Relaxed structures from a DFT study of Mn at the coincidence interface of Cu(111) with Al-terminated wurtzite AlN(0001)

They can include metastable forms and reference structures, such as a clean host or a free molecule. Learned potentials proposed many of the starting structures, and made any amorphous part.

A periodic cell (Al36Cu90MnN36, net moment 4.1 μB), relaxed in r2SCAN with the first 31 atoms held:
163
Lattice="8.849 2.1896 0 -6.3207 6.5687 0 0 0 24.834" pbc="T T T"
Al -0.415 1.695 21.163
Al 2.532 2.424 21.188
Al 5.483 3.158 21.188
Al -2.521 3.887 21.188
Al 0.422 4.62 21.188
Al 3.372 5.347 21.188
Al -4.635 6.074 21.163
Al -1.684 6.802 21.188
Al 1.267 7.54 21.163
N 2.532 8.752 21.696
N -2.098 2.185 21.773
N 0.848 2.913 21.769
N 1.684 5.836 21.773
N 4.638 6.561 21.769
N -3.369 7.286 21.773
N -0.419 8.024 21.769
N 3.796 3.643 21.854
N -1.261 5.103 21.875
Cu 6.308 2.039 23.657
Cu -1.423 2.164 23.677
Cu 3.806 2.225 23.672
Cu 1.15 2.269 23.657
Cu 2.563 4.343 23.672
Cu 5.019 4.361 23.672
Cu 1.365 6.432 23.677
Cu 3.929 6.621 23.657
Cu -3.725 6.712 23.677
Cu 2.532 8.752 23.653
Cu -0.07 4.348 23.751
Cu -2.51 4.449 23.751
Cu -1.202 6.512 23.751
Cu 5.042 1.443 0.901
Cu -0.019 1.452 0.855
Cu 2.502 1.487 0.883
Cu -1.272 3.619 0.936
Cu 3.796 3.641 0.906
Cu 6.309 3.597 0.883
Cu 1.269 3.66 0.9
Cu -5.042 5.85 0.855
Cu 0.028 5.832 0.936
Cu 2.577 5.838 0.882
Cu 5.076 5.819 0.899
Cu -2.539 5.852 0.936
Cu 1.278 8 0.855
Cu 1.262 0.716 2.946
Cu 7.588 2.899 2.945
Cu 2.535 7.286 2.945
Cu -2.53 2.896 2.972
Cu 0.006 2.901 2.967
Cu 2.531 2.906 2.968
Cu 5.058 2.904 2.968
Cu -3.794 5.091 2.967
Cu -1.262 5.093 2.982
Cu 1.276 5.095 2.973
Cu 3.797 5.094 2.967
Cu -2.531 7.29 2.974
Cu 0.003 7.288 2.967
Cu -1.268 2.166 5.017
Cu 1.265 2.17 5.023
Cu 3.795 2.171 5.03
Cu 6.319 2.17 5.023
Cu -2.53 4.361 5.036
Cu -0.001 4.357 5.036
Cu 2.528 4.356 5.03
Cu 5.053 4.361 5.03
Cu -1.263 6.549 5.037
Cu 1.268 6.548 5.018
Cu 3.792 6.549 5.023
Cu -3.795 6.554 5.018
Cu 2.528 8.739 5.008
Cu -0.005 1.437 7.072
Cu 2.528 1.443 7.085
Cu 5.051 1.433 7.1
Cu -1.271 3.617 7.099
Cu 1.26 3.627 7.1
Cu 3.789 3.626 7.091
Cu 6.309 3.624 7.084
Cu -5.058 5.816 7.073
Cu -2.537 5.821 7.1
Cu 0.006 5.815 7.098
Cu 2.531 5.809 7.083
Cu 5.056 5.815 7.101
Cu 1.261 8.004 7.071
Cu 1.271 0.695 9.116
Cu 7.58 2.906 9.113
Cu 2.51 7.265 9.112
Cu -2.546 2.866 9.174
Cu 0.028 2.88 9.157
Cu 2.532 2.902 9.156
Cu 5.036 2.896 9.155
Cu -3.826 5.059 9.159
Cu 1.287 5.084 9.172
Cu 3.789 5.067 9.155
Cu -2.552 7.296 9.177
Cu -0.012 7.306 9.155
Mn -1.271 5.082 9.255
Cu 2.521 8.727 11.125
Cu 1.273 2.131 11.212
Cu -1.249 2.164 11.209
Cu 6.328 2.187 11.204
Cu -3.806 6.514 11.216
Cu 3.753 6.536 11.211
Cu 1.239 6.554 11.207
Cu 3.793 2.16 11.29
Cu 2.515 4.342 11.289
Cu 5.046 4.356 11.286
Cu -2.555 4.326 11.373
Cu 0.023 4.341 11.368
Cu -1.28 6.571 11.37
Al 2.964 0.742 13.592
Al 0.84 2.913 13.598
Al 3.795 3.643 13.581
Al -4.208 4.38 13.599
Al 6.723 4.374 13.593
Al -1.261 5.101 13.614
Al 1.699 5.814 13.591
Al -0.415 8.015 13.599
Al 2.532 8.753 13.616
N -0.431 1.7 14.245
N -4.624 6.087 14.245
N 1.272 7.524 14.244
N 2.529 2.432 14.253
N 5.477 3.151 14.252
N -2.528 3.889 14.254
N 0.424 4.613 14.254
N 3.381 5.346 14.252
N -1.679 6.805 14.254
Al -0.423 1.699 16.153
Al 2.533 2.428 16.153
Al 5.479 3.157 16.152
Al -2.528 3.887 16.157
Al 0.425 4.613 16.156
Al 3.375 5.345 16.152
Al -4.628 6.079 16.153
Al -1.68 6.807 16.156
Al 1.268 7.531 16.152
N 0.847 2.912 16.767
N 3.796 3.643 16.767
N 6.741 4.375 16.767
N -1.261 5.102 16.766
N 1.689 5.828 16.767
N 4.637 6.562 16.767
N -3.363 7.295 16.768
N -0.418 8.023 16.767
N 2.531 8.752 16.756
Al 0.848 2.914 18.669
Al 3.796 3.643 18.663
Al 6.744 4.376 18.669
Al -1.261 5.103 18.664
Al 1.687 5.83 18.669
Al 4.638 6.561 18.669
Al -3.364 7.292 18.669
Al -0.42 8.024 18.669
Al 2.532 8.752 18.662
N -0.419 1.701 19.26
N 2.538 2.429 19.285
N 5.476 3.161 19.285
N -2.522 3.892 19.286
N 0.419 4.616 19.286
N 3.373 5.34 19.285
N -4.628 6.075 19.26
N -1.679 6.801 19.286
N 1.265 7.533 19.26

A periodic cell (Al36Cu90MnN36, net moment 4.1 μB), relaxed in r2SCAN with the first 31 atoms held:
163
Lattice="8.849 2.1896 0 -6.3207 6.5687 0 0 0 24.834" pbc="T T T"
Al -0.415 1.695 21.163
Al 2.532 2.424 21.188
Al 5.483 3.158 21.188
Al -2.521 3.887 21.188
Al 0.422 4.62 21.188
Al 3.372 5.347 21.188
Al -4.635 6.074 21.163
Al -1.684 6.802 21.188
Al 1.267 7.54 21.163
N 2.532 8.752 21.696
N -2.098 2.185 21.773
N 0.848 2.913 21.769
N 1.684 5.836 21.773
N 4.638 6.561 21.769
N -3.369 7.286 21.773
N -0.419 8.024 21.769
N 3.796 3.643 21.854
N -1.261 5.103 21.875
Cu 6.308 2.039 23.657
Cu -1.423 2.164 23.677
Cu 3.806 2.225 23.672
Cu 1.15 2.269 23.657
Cu 2.563 4.343 23.672
Cu 5.019 4.361 23.672
Cu 1.365 6.432 23.677
Cu 3.929 6.621 23.657
Cu -3.725 6.712 23.677
Cu 2.532 8.752 23.653
Cu -0.07 4.348 23.751
Cu -2.51 4.449 23.751
Cu -1.202 6.512 23.751
Cu -0.028 1.45 0.854
Cu 5.031 1.441 0.9
Cu 2.49 1.485 0.882
Cu -1.284 3.618 0.934
Cu 3.785 3.639 0.905
Cu 6.298 3.594 0.88
Cu 1.26 3.659 0.901
Cu -5.054 5.848 0.856
Cu -2.551 5.849 0.936
Cu 0.017 5.83 0.937
Cu 2.566 5.837 0.884
Cu 5.065 5.818 0.899
Cu 1.268 7.998 0.856
Cu 1.243 0.711 2.948
Cu 7.57 2.898 2.944
Cu -2.551 2.889 2.968
Cu -0.016 2.9 2.963
Cu 2.51 2.903 2.966
Cu 5.037 2.899 2.965
Cu -3.817 5.087 2.966
Cu -1.284 5.089 2.982
Cu 1.254 5.092 2.976
Cu 3.775 5.091 2.966
Cu -2.553 7.286 2.974
Cu -0.019 7.285 2.967
Cu 2.51 7.282 2.951
Cu -1.297 2.167 5.019
Cu 1.23 2.167 5.013
Cu 3.764 2.166 5.025
Cu 6.295 2.169 5.014
Cu -2.565 4.348 5.029
Cu -0.035 4.354 5.039
Cu 2.495 4.35 5.029
Cu 5.019 4.354 5.027
Cu -3.822 6.544 5.022
Cu -1.295 6.543 5.037
Cu 1.23 6.541 5.028
Cu 3.756 6.543 5.025
Cu 2.5 8.734 5.013
Cu -0.047 1.436 7.071
Cu 2.48 1.437 7.072
Cu 5.021 1.435 7.082
Cu -1.315 3.619 7.107
Cu 1.216 3.622 7.093
Cu 3.744 3.616 7.09
Cu 6.271 3.626 7.077
Cu -5.092 5.806 7.083
Cu -2.571 5.795 7.099
Cu -0.05 5.805 7.116
Cu 2.481 5.801 7.087
Cu 5.006 5.802 7.098
Cu 1.224 7.997 7.072
Cu 1.186 0.684 9.118
Cu 4.994 2.921 9.146
Cu 7.513 2.895 9.108
Cu 2.472 7.248 9.118
Cu -2.585 2.892 9.167
Cu -0.046 2.885 9.151
Cu 2.461 2.906 9.153
Cu -3.857 5.036 9.173
Cu -1.3 5.055 9.216
Cu 1.209 5.076 9.174
Cu 3.724 5.06 9.157
Mn -2.589 7.263 9.214
Cu -0.04 7.274 9.153
Cu 2.442 8.712 11.127
Cu -1.312 2.147 11.199
Cu 1.207 2.123 11.195
Cu 6.254 2.167 11.188
Cu 1.178 6.54 11.222
Cu 3.688 6.523 11.224
Cu 3.727 2.167 11.32
Cu -2.598 4.334 11.324
Cu -0.054 4.328 11.32
Cu 2.453 4.334 11.295
Cu 4.994 4.354 11.279
Cu -3.906 6.491 11.275
Cu -1.327 6.538 11.368
Al 2.984 0.746 13.611
Al 0.852 2.921 13.591
Al 3.807 3.653 13.585
Al -4.192 4.386 13.594
Al 6.736 4.376 13.597
Al -1.246 5.096 13.606
Al 1.709 5.818 13.596
Al -6.3 6.568 13.613
Al -0.399 8.012 13.599
N -0.416 1.704 14.241
N 5.49 3.149 14.249
N -4.608 6.091 14.247
N 1.288 7.53 14.245
N 2.541 2.438 14.252
N -2.516 3.89 14.255
N 0.438 4.615 14.259
N 3.395 5.355 14.253
N -1.662 6.803 14.256
Al -0.412 1.701 16.15
Al 2.542 2.431 16.154
Al 5.489 3.157 16.151
Al -2.519 3.889 16.156
Al 0.435 4.614 16.157
Al 3.385 5.349 16.153
Al -4.618 6.081 16.156
Al -1.668 6.807 16.158
Al 1.278 7.533 16.153
N -2.099 2.186 16.766
N 0.856 2.913 16.769
N 3.805 3.646 16.766
N -4.202 4.375 16.769
N -1.252 5.103 16.769
N 1.698 5.83 16.768
N -6.308 6.565 16.756
N -3.353 7.298 16.767
N -0.408 8.025 16.767
Al -2.1 2.187 18.668
Al 0.853 2.915 18.67
Al 3.801 3.645 18.662
Al -4.206 4.372 18.67
Al -1.256 5.103 18.665
Al 1.692 5.831 18.669
Al -6.313 6.564 18.662
Al -3.359 7.294 18.669
Al -0.415 8.025 18.669
N -0.415 1.702 19.26
N 2.543 2.43 19.285
N 5.481 3.162 19.285
N -2.518 3.892 19.287
N 0.424 4.617 19.287
N 3.378 5.341 19.285
N -4.623 6.077 19.26
N -1.674 6.802 19.286
N 1.269 7.534 19.26

A periodic cell (Al36Cu90MnN36, net moment 3.9 μB), relaxed in r2SCAN with the first 31 atoms held:
163
Lattice="8.849 2.1896 0 -6.3207 6.5687 0 0 0 24.834" pbc="T T T"
Al -0.415 1.695 21.163
Al 2.532 2.424 21.188
Al 5.483 3.158 21.188
Al -2.521 3.887 21.188
Al 0.422 4.62 21.188
Al 3.372 5.347 21.188
Al -4.635 6.074 21.163
Al -1.684 6.802 21.188
Al 1.267 7.54 21.163
N 2.532 8.752 21.696
N -2.098 2.185 21.773
N 0.848 2.913 21.769
N 1.684 5.836 21.773
N 4.638 6.561 21.769
N -3.369 7.286 21.773
N -0.419 8.024 21.769
N 3.796 3.643 21.854
N -1.261 5.103 21.875
Cu 6.308 2.039 23.657
Cu -1.423 2.164 23.677
Cu 3.806 2.225 23.672
Cu 1.15 2.269 23.657
Cu 2.563 4.343 23.672
Cu 5.019 4.361 23.672
Cu 1.365 6.432 23.677
Cu 3.929 6.621 23.657
Cu -3.725 6.712 23.677
Cu 2.532 8.752 23.653
Cu -0.07 4.348 23.751
Cu -2.51 4.449 23.751
Cu -1.202 6.512 23.751
Cu -0.007 1.458 0.856
Cu 2.515 1.494 0.883
Cu 5.055 1.45 0.901
Cu -1.259 3.626 0.937
Cu 3.808 3.648 0.905
Cu 6.322 3.603 0.884
Cu 1.282 3.667 0.899
Cu 0.041 5.84 0.935
Cu 2.591 5.845 0.88
Cu 5.089 5.825 0.9
Cu -5.029 5.857 0.855
Cu -2.525 5.859 0.935
Cu 1.291 8.009 0.856
Cu 1.289 0.728 2.946
Cu 2.559 7.299 2.944
Cu -2.503 2.91 2.974
Cu 0.032 2.914 2.967
Cu 2.556 2.92 2.967
Cu 5.083 2.918 2.966
Cu 7.614 2.916 2.951
Cu -3.767 5.106 2.964
Cu -1.235 5.109 2.981
Cu 1.302 5.11 2.971
Cu 3.823 5.107 2.967
Cu -2.505 7.304 2.975
Cu 0.029 7.304 2.967
Cu -1.228 2.192 5.025
Cu 1.304 2.187 5.021
Cu 3.835 2.192 5.028
Cu 6.358 2.194 5.025
Cu -2.49 4.383 5.035
Cu 0.038 4.378 5.033
Cu 2.568 4.375 5.026
Cu 5.092 4.381 5.029
Cu -6.283 6.566 5.009
Cu -3.754 6.572 5.02
Cu -1.223 6.572 5.037
Cu 1.302 6.567 5.021
Cu 3.832 6.571 5.017
Cu 0.044 1.46 7.07
Cu 2.583 1.469 7.085
Cu 5.104 1.466 7.1
Cu 1.313 3.65 7.089
Cu -1.219 3.655 7.105
Cu 3.841 3.653 7.091
Cu 6.362 3.658 7.091
Cu -5.004 5.843 7.073
Cu -2.479 5.849 7.099
Cu 0.048 5.838 7.1
Cu 2.584 5.838 7.071
Cu 5.109 5.843 7.094
Cu 1.306 8.027 7.075
Cu 1.333 0.739 9.113
Cu 0.067 2.92 9.145
Cu 7.633 2.925 9.117
Cu -3.73 5.107 9.147
Cu 1.338 5.119 9.141
Cu 3.858 5.108 9.142
Cu 2.584 7.3 9.105
Cu -2.466 2.927 9.178
Cu 2.592 2.934 9.157
Cu 5.106 2.934 9.157
Cu -1.217 5.122 9.185
Cu -2.472 7.315 9.168
Cu 0.042 7.3 9.161
Cu -6.244 6.585 11.124
Cu -1.177 2.166 11.229
Cu 1.361 2.162 11.226
Cu 6.391 2.202 11.208
Cu -3.729 6.548 11.205
Cu 1.338 6.625 11.213
Cu 3.839 6.585 11.186
Cu 3.861 2.2 11.284
Cu -2.485 4.369 11.329
Mn 0.103 4.399 11.3
Cu 2.635 4.403 11.271
Cu 5.139 4.39 11.283
Cu -1.226 6.597 11.333
Al 2.945 0.737 13.597
Al 0.824 2.876 13.613
Al 3.78 3.634 13.581
Al 6.716 4.374 13.597
Al -1.312 5.111 13.62
Al 1.681 5.806 13.582
Al 4.627 6.558 13.598
Al -0.436 8.003 13.596
Al 2.507 8.737 13.619
N 5.465 3.144 14.245
N 0.392 4.597 14.214
N 3.362 5.337 14.248
N -4.643 6.076 14.243
N 1.25 7.51 14.247
N -0.451 1.678 14.26
N 2.516 2.424 14.261
N -2.552 3.879 14.27
N -1.704 6.809 14.271
Al 5.468 3.151 16.149
Al 0.408 4.605 16.138
Al 3.361 5.338 16.149
Al -0.438 1.688 16.161
Al 2.522 2.421 16.157
Al -2.544 3.88 16.164
Al -4.642 6.072 16.154
Al -1.695 6.805 16.164
Al 1.253 7.523 16.153
N 0.833 2.909 16.762
N 3.785 3.638 16.767
N 6.727 4.368 16.773
N -1.272 5.097 16.763
N 1.672 5.816 16.759
N 4.621 6.556 16.771
N -3.38 7.288 16.774
N -0.43 8.02 16.77
N 2.519 8.742 16.761
Al 0.841 2.912 18.667
Al 3.789 3.64 18.662
Al 6.736 4.372 18.671
Al -1.267 5.099 18.662
Al 1.678 5.824 18.664
Al 4.629 6.557 18.671
Al -3.373 7.289 18.672
Al -0.426 8.021 18.671
Al 2.525 8.747 18.664
N -0.425 1.698 19.259
N 2.531 2.427 19.284
N 5.469 3.158 19.287
N -2.529 3.889 19.286
N 0.412 4.613 19.286
N 3.365 5.336 19.284
N -4.635 6.071 19.262
N -1.685 6.797 19.286
N 1.258 7.528 19.259

A periodic cell (Al36Cu90MnN36, net moment 4.1 μB), relaxed in r2SCAN with the first 31 atoms held:
163
Lattice="8.849 2.1896 0 -6.3207 6.5687 0 0 0 24.834" pbc="T T T"
Al -0.415 1.695 21.163
Al 2.532 2.424 21.188
Al 5.483 3.158 21.188
Al -2.521 3.887 21.188
Al 0.422 4.62 21.188
Al 3.372 5.347 21.188
Al -4.635 6.074 21.163
Al -1.684 6.802 21.188
Al 1.267 7.54 21.163
N 2.532 8.752 21.696
N -2.098 2.185 21.773
N 0.848 2.913 21.769
N 1.684 5.836 21.773
N 4.638 6.561 21.769
N -3.369 7.286 21.773
N -0.419 8.024 21.769
N 3.796 3.643 21.854
N -1.261 5.103 21.875
Cu 6.308 2.039 23.657
Cu -1.423 2.164 23.677
Cu 3.806 2.225 23.672
Cu 1.15 2.269 23.657
Cu 2.563 4.343 23.672
Cu 5.019 4.361 23.672
Cu 1.365 6.432 23.677
Cu 3.929 6.621 23.657
Cu -3.725 6.712 23.677
Cu 2.532 8.752 23.653
Cu -0.07 4.348 23.751
Cu -2.51 4.449 23.751
Cu -1.202 6.512 23.751
Cu -0.007 1.448 0.856
Cu 5.054 1.441 0.903
Cu 2.513 1.484 0.883
Cu -1.26 3.616 0.936
Cu 3.808 3.638 0.905
Cu 6.321 3.594 0.883
Cu 1.281 3.658 0.899
Cu -5.032 5.848 0.854
Cu -2.527 5.849 0.937
Cu 0.039 5.83 0.936
Cu 2.589 5.835 0.879
Cu 5.089 5.817 0.898
Cu 1.29 7.999 0.856
Cu 1.288 0.708 2.949
Cu 7.612 2.896 2.948
Cu 2.555 7.278 2.943
Cu -2.505 2.892 2.972
Cu 0.031 2.896 2.965
Cu 2.555 2.901 2.965
Cu 5.082 2.899 2.968
Cu -3.772 5.088 2.964
Cu -1.238 5.09 2.982
Cu 1.3 5.09 2.971
Cu 3.824 5.09 2.961
Cu -2.506 7.285 2.976
Cu 0.027 7.284 2.97
Cu -1.23 2.165 5.021
Cu 1.303 2.16 5.017
Cu 3.832 2.165 5.029
Cu 6.357 2.166 5.026
Cu -2.499 4.359 5.03
Cu 0.035 4.351 5.035
Cu 2.571 4.35 5.017
Cu 5.092 4.356 5.029
Cu -6.287 6.535 5.003
Cu -3.755 6.545 5.025
Cu -1.227 6.542 5.042
Cu 1.297 6.536 5.026
Cu 3.825 6.541 5.018
Cu 0.044 1.419 7.062
Cu 2.579 1.433 7.087
Cu 5.102 1.429 7.099
Cu -1.233 3.626 7.098
Cu 1.323 3.62 7.078
Cu 3.845 3.617 7.087
Cu 6.364 3.623 7.092
Cu -5.007 5.802 7.071
Cu -2.482 5.812 7.112
Cu 0.042 5.794 7.116
Cu 2.577 5.798 7.078
Cu 5.1 5.807 7.094
Cu 1.304 7.986 7.073
Cu 1.354 0.672 9.116
Cu 7.631 2.864 9.119
Cu 3.84 5.059 9.146
Cu 2.585 7.257 9.107
Cu -2.499 2.869 9.181
Mn 0.07 2.891 9.195
Cu 2.621 2.887 9.156
Cu 5.113 2.884 9.157
Cu -3.732 5.048 9.154
Cu -1.23 5.09 9.219
Cu 1.329 5.094 9.167
Cu -2.471 7.272 9.174
Cu 0.037 7.26 9.158
Cu -6.251 6.521 11.123
Cu 6.397 2.159 11.21
Cu -3.725 6.488 11.218
Cu 1.322 6.546 11.204
Cu 3.833 6.518 11.189
Cu -1.188 2.118 11.271
Cu 1.37 2.097 11.253
Cu 3.872 2.132 11.293
Cu -2.469 4.312 11.325
Cu 2.58 4.326 11.266
Cu 5.114 4.334 11.29
Cu -1.196 6.531 11.322
Cu 0.081 4.343 11.364
Al 2.943 0.747 13.592
Al 8.829 2.187 13.614
Al 0.813 2.917 13.608
Al 3.777 3.644 13.579
Al -4.216 4.387 13.595
Al 6.698 4.377 13.61
Al -1.28 5.11 13.603
Al 1.681 5.818 13.595
Al -0.437 8.015 13.597
N -0.453 1.701 14.249
N 3.368 5.351 14.244
N -4.645 6.09 14.243
N 1.252 7.527 14.245
N 2.506 2.439 14.252
N 5.455 3.149 14.258
N -2.542 3.896 14.258
N 0.404 4.619 14.253
N -1.701 6.81 14.256
Al 3.364 5.348 16.148
Al -0.437 1.7 16.157
Al 2.518 2.431 16.153
Al 5.465 3.157 16.155
Al -2.54 3.892 16.158
Al 0.411 4.617 16.156
Al -4.641 6.081 16.151
Al -1.694 6.81 16.156
Al 1.254 7.533 16.152
N 2.944 0.729 16.767
N 0.833 2.915 16.768
N 3.781 3.646 16.767
N 6.727 4.377 16.768
N -1.273 5.106 16.769
N 1.678 5.83 16.765
N 4.625 6.565 16.767
N -0.43 8.025 16.769
N 2.519 8.754 16.757
Al 0.841 2.916 18.669
Al 3.788 3.645 18.663
Al 6.736 4.377 18.669
Al -1.267 5.105 18.665
Al 1.681 5.831 18.667
Al 4.631 6.562 18.669
Al -3.371 7.294 18.668
Al -0.426 8.025 18.67
Al 2.525 8.753 18.662
N -0.425 1.702 19.259
N 2.531 2.43 19.285
N 5.469 3.162 19.285
N -2.528 3.893 19.286
N 0.413 4.618 19.286
N 3.367 5.341 19.285
N -4.634 6.076 19.26
N -1.686 6.802 19.287
N 1.259 7.534 19.26

A periodic cell (Al36Cu90MnN36, net moment 4.2 μB), relaxed in r2SCAN with the first 31 atoms held:
163
Lattice="8.849 2.1896 0 -6.3207 6.5687 0 0 0 24.834" pbc="T T T"
Al -0.415 1.695 21.163
Al 2.532 2.424 21.188
Al 5.483 3.158 21.188
Al -2.521 3.887 21.188
Al 0.422 4.62 21.188
Al 3.372 5.347 21.188
Al -4.635 6.074 21.163
Al -1.684 6.802 21.188
Al 1.267 7.54 21.163
N 2.532 8.752 21.696
N -2.098 2.185 21.773
N 0.848 2.913 21.769
N 1.684 5.836 21.773
N 4.638 6.561 21.769
N -3.369 7.286 21.773
N -0.419 8.024 21.769
N 3.796 3.643 21.854
N -1.261 5.103 21.875
Cu 6.308 2.039 23.657
Cu -1.423 2.164 23.677
Cu 3.806 2.225 23.672
Cu 1.15 2.269 23.657
Cu 2.563 4.343 23.672
Cu 5.019 4.361 23.672
Cu 1.365 6.432 23.677
Cu 3.929 6.621 23.657
Cu -3.725 6.712 23.677
Cu 2.532 8.752 23.653
Cu -0.07 4.348 23.751
Cu -2.51 4.449 23.751
Cu -1.202 6.512 23.751
Cu -0.017 1.449 0.856
Cu 5.043 1.441 0.9
Cu 2.503 1.484 0.882
Cu -1.27 3.617 0.934
Cu 3.798 3.638 0.904
Cu 6.311 3.594 0.882
Cu 1.271 3.659 0.899
Cu -5.042 5.848 0.855
Cu 0.029 5.83 0.936
Cu 2.579 5.837 0.881
Cu 5.077 5.815 0.897
Cu -2.539 5.85 0.934
Cu 1.28 7.999 0.857
Cu 1.266 0.709 2.948
Cu 7.592 2.897 2.949
Cu 2.535 7.281 2.949
Cu -2.523 2.892 2.968
Cu 0.01 2.898 2.965
Cu 2.533 2.901 2.964
Cu 5.062 2.899 2.964
Cu -3.793 5.083 2.962
Cu -1.261 5.091 2.978
Cu 1.278 5.092 2.972
Cu 3.8 5.089 2.963
Cu -2.529 7.285 2.973
Cu 0.006 7.285 2.968
Cu -1.258 2.167 5.024
Cu 1.271 2.161 5.016
Cu 3.801 2.164 5.022
Cu 6.325 2.167 5.024
Cu 2.532 4.349 5.021
Cu -2.525 4.355 5.033
Cu -0.002 4.355 5.029
Cu 5.064 4.357 5.017
Cu -3.787 6.535 5.015
Cu -1.26 6.545 5.039
Cu 1.265 6.54 5.026
Cu 3.792 6.538 5.02
Cu 2.532 8.732 5.014
Cu 0.008 1.432 7.079
Cu 2.538 1.417 7.068
Cu 5.056 1.432 7.098
Cu -1.266 3.623 7.109
Cu 1.258 3.62 7.079
Cu 3.806 3.623 7.069
Cu 6.325 3.625 7.081
Cu -5.051 5.797 7.074
Cu -2.521 5.803 7.109
Cu -0.004 5.805 7.109
Cu 2.528 5.793 7.084
Cu 5.062 5.807 7.091
Cu 1.263 7.994 7.076
Cu 1.27 0.664 9.116
Cu 5.08 2.897 9.147
Cu 7.589 2.885 9.114
Cu 3.798 5.088 9.146
Cu 2.519 7.245 9.113
Cu -2.538 2.885 9.17
Cu -0.014 2.878 9.159
Mn 2.542 2.883 9.189
Cu -3.783 5.064 9.158
Cu -1.261 5.061 9.214
Cu 1.247 5.083 9.168
Cu -2.502 7.243 9.173
Cu -0.01 7.27 9.156
Cu 2.522 8.705 11.129
Cu -1.258 2.137 11.215
Cu 1.248 2.094 11.245
Cu 6.333 2.158 11.2
Cu -3.798 6.507 11.22
Cu 1.255 6.538 11.213
Cu 3.77 6.531 11.203
Cu 3.82 2.128 11.318
Cu -2.536 4.322 11.327
Cu 0.011 4.321 11.319
Cu 2.517 4.349 11.316
Cu 5.048 4.339 11.273
Cu -1.259 6.526 11.322
Al 0 0.004 13.617
Al 2.961 0.742 13.6
Al 0.832 2.925 13.61
Al 3.795 3.646 13.59
Al -4.205 4.386 13.594
Al 6.721 4.379 13.597
Al -1.262 5.105 13.598
Al 1.696 5.822 13.6
Al -0.424 8.012 13.595
N -4.629 6.088 14.246
N 1.267 7.533 14.243
N -0.434 1.706 14.251
N 2.524 2.436 14.253
N 5.476 3.151 14.251
N -2.528 3.893 14.253
N 0.42 4.623 14.259
N 3.382 5.351 14.25
N -1.684 6.805 14.258
Al -0.425 1.702 16.157
Al 2.53 2.43 16.155
Al 5.479 3.158 16.153
Al -2.529 3.891 16.155
Al 0.422 4.618 16.159
Al 3.374 5.348 16.153
Al -4.631 6.08 16.154
Al -1.682 6.808 16.157
Al 1.265 7.535 16.152
N 0.845 2.916 16.769
N 3.794 3.646 16.766
N 6.738 4.378 16.769
N -1.263 5.104 16.77
N 1.688 5.832 16.767
N 4.636 6.565 16.768
N -3.366 7.297 16.768
N -0.42 8.025 16.768
N 2.529 8.755 16.757
Al 0.847 2.916 18.67
Al 3.795 3.645 18.663
Al 6.742 4.378 18.669
Al -1.262 5.104 18.665
Al 1.686 5.832 18.668
Al 4.637 6.562 18.669
Al -3.365 7.293 18.669
Al -0.421 8.025 18.669
Al 2.531 8.754 18.662
N -0.42 1.702 19.26
N 2.537 2.43 19.285
N 5.475 3.162 19.285
N -2.523 3.893 19.287
N 0.418 4.618 19.287
N 3.373 5.341 19.285
N -4.629 6.076 19.26
N -1.68 6.802 19.287
N 1.264 7.535 19.26
